Relaxed surfaces of In7Ga5S18 (Cm)

Miller indices refer to the conventional cell with roughly a = 19.2 Å, b = 11.4 Å, c = 6.2 Å, beta = 90.1°. A slab's termination, or an adsorbate's site, needn't be the most stable one. Unless it was free, the lattice is the bulk crystal's, which may come from another functional.

A (100) slab (10 Ga, 14 In and 36 S atoms), relaxed in r2SCAN+rVV10 with the first 24 atoms held:
60
Lattice="6.1884 0 0 0 11.3913 0 0 0 31.1032" pbc="T T F"
In 3.239 1.898 12.397
In 3.247 5.696 12.377
In 3.239 9.494 12.397
Ga 0.484 0 13.384
Ga 0.487 3.803 13.363
Ga 0.487 7.588 13.363
S 4.446 0 13.618
S 4.451 3.8 13.588
S 4.451 7.591 13.588
S 1.41 1.905 14.328
S 1.415 5.696 14.32
S 1.41 9.487 14.328
S 4.496 2.062 16.775
S 4.448 5.696 16.839
S 4.496 9.329 16.775
S 1.053 0 17.489
In 3.449 0 17.645
S 1.285 3.8 17.599
S 1.285 7.591 17.599
Ga 3.506 3.845 17.802
Ga 3.506 7.547 17.802
In 0.034 1.922 18.811
In 0.079 5.696 18.793
In 0.034 9.47 18.811
S 4.516 0 7.239
S 4.554 3.638 7.172
S 4.554 7.754 7.172
S 1.135 5.696 7.869
S 1.362 1.893 7.984
S 1.362 9.499 7.984
In 3.525 5.696 8.084
Ga 3.581 1.851 8.209
Ga 3.581 9.54 8.209
In 0.155 0 9.186
In 0.117 3.772 9.195
In 0.117 7.619 9.195
S 4.733 1.883 10.238
S 4.733 9.509 10.238
S 4.785 5.696 10.268
S 1.648 3.794 11.338
S 1.648 7.597 11.338
S 1.64 0 11.361
S 4.65 3.815 19.838
S 4.65 7.576 19.838
S 4.683 0 19.862
S 1.578 1.9 20.937
S 1.578 9.491 20.937
S 1.571 5.696 20.954
In 3.172 0 21.996
In 3.161 3.799 22.006
In 3.161 7.593 22.006
Ga 0.405 1.896 22.949
Ga 0.405 9.496 22.949
Ga 0.401 5.696 22.964
S 4.373 1.901 23.212
S 4.368 5.696 23.22
S 4.373 9.491 23.212
S 1.324 0 23.912
S 1.318 3.793 23.921
S 1.318 7.598 23.921

A (100) slab (15 Ga, 21 In and 54 S atoms), relaxed in r2SCAN+rVV10 with the first 30 atoms held:
90
Lattice="6.1884 0 0 0 11.3913 0 0 0 40.7086" pbc="T T F"
S 4.496 2.062 16.775
S 4.448 5.696 16.839
S 4.496 9.329 16.775
S 1.053 0 17.489
In 3.449 0 17.645
S 1.285 3.8 17.599
S 1.285 7.591 17.599
Ga 3.506 3.845 17.802
Ga 3.506 7.547 17.802
In 0.034 1.922 18.811
In 0.079 5.696 18.793
In 0.034 9.47 18.811
S 4.65 3.817 19.839
S 4.65 7.575 19.839
S 4.685 0 19.858
S 1.57 1.901 20.947
S 1.57 9.49 20.947
S 1.563 5.696 20.969
In 3.17 0 21.983
In 3.162 3.798 22.002
In 3.162 7.593 22.002
Ga 0.41 1.893 22.969
Ga 0.407 5.696 22.99
Ga 0.41 9.499 22.969
S 4.373 1.896 23.193
S 4.369 5.696 23.224
S 4.373 9.496 23.193
S 1.338 0 23.925
S 1.333 3.791 23.933
S 1.333 7.6 23.933
S 4.506 0 7.248
S 4.546 3.638 7.179
S 4.546 7.753 7.179
S 1.128 5.696 7.875
S 1.354 1.893 7.991
S 1.354 9.498 7.991
In 3.517 5.696 8.093
Ga 3.573 1.853 8.217
Ga 3.573 9.538 8.217
In 0.146 0 9.193
In 0.108 3.773 9.201
In 0.108 7.618 9.201
S 4.725 1.883 10.245
S 4.725 9.509 10.245
S 4.775 5.696 10.277
S 1.642 3.795 11.343
S 1.642 7.596 11.343
S 1.634 0 11.366
In 3.231 1.899 12.405
In 3.239 5.696 12.392
In 3.231 9.493 12.405
Ga 0.476 0 13.386
Ga 0.479 3.803 13.365
Ga 0.479 7.588 13.365
S 4.439 0 13.623
S 4.444 3.799 13.597
S 4.444 7.592 13.597
S 1.402 1.905 14.33
S 1.405 5.696 14.323
S 1.402 9.486 14.33
S 4.371 0 26.438
S 4.416 3.638 26.377
S 4.416 7.754 26.377
S 0.978 5.696 27.084
S 1.209 1.897 27.189
S 1.209 9.495 27.189
In 3.371 5.696 27.261
Ga 3.429 1.852 27.402
Ga 3.429 9.539 27.402
In 0.005 0 28.387
In 6.149 3.773 28.409
In 6.149 7.618 28.409
S 4.576 1.88 29.436
S 4.576 9.511 29.436
S 4.614 5.696 29.469
S 1.497 0 30.549
S 1.505 3.795 30.535
S 1.505 7.596 30.535
In 3.088 1.897 31.605
In 3.1 5.696 31.599
In 3.088 9.495 31.605
Ga 0.334 3.799 32.547
Ga 0.334 7.593 32.547
Ga 0.33 0 32.56
S 4.297 0 32.816
S 4.301 3.794 32.811
S 4.301 7.598 32.811
S 1.247 1.902 33.519
S 1.252 5.696 33.51
S 1.247 9.489 33.519
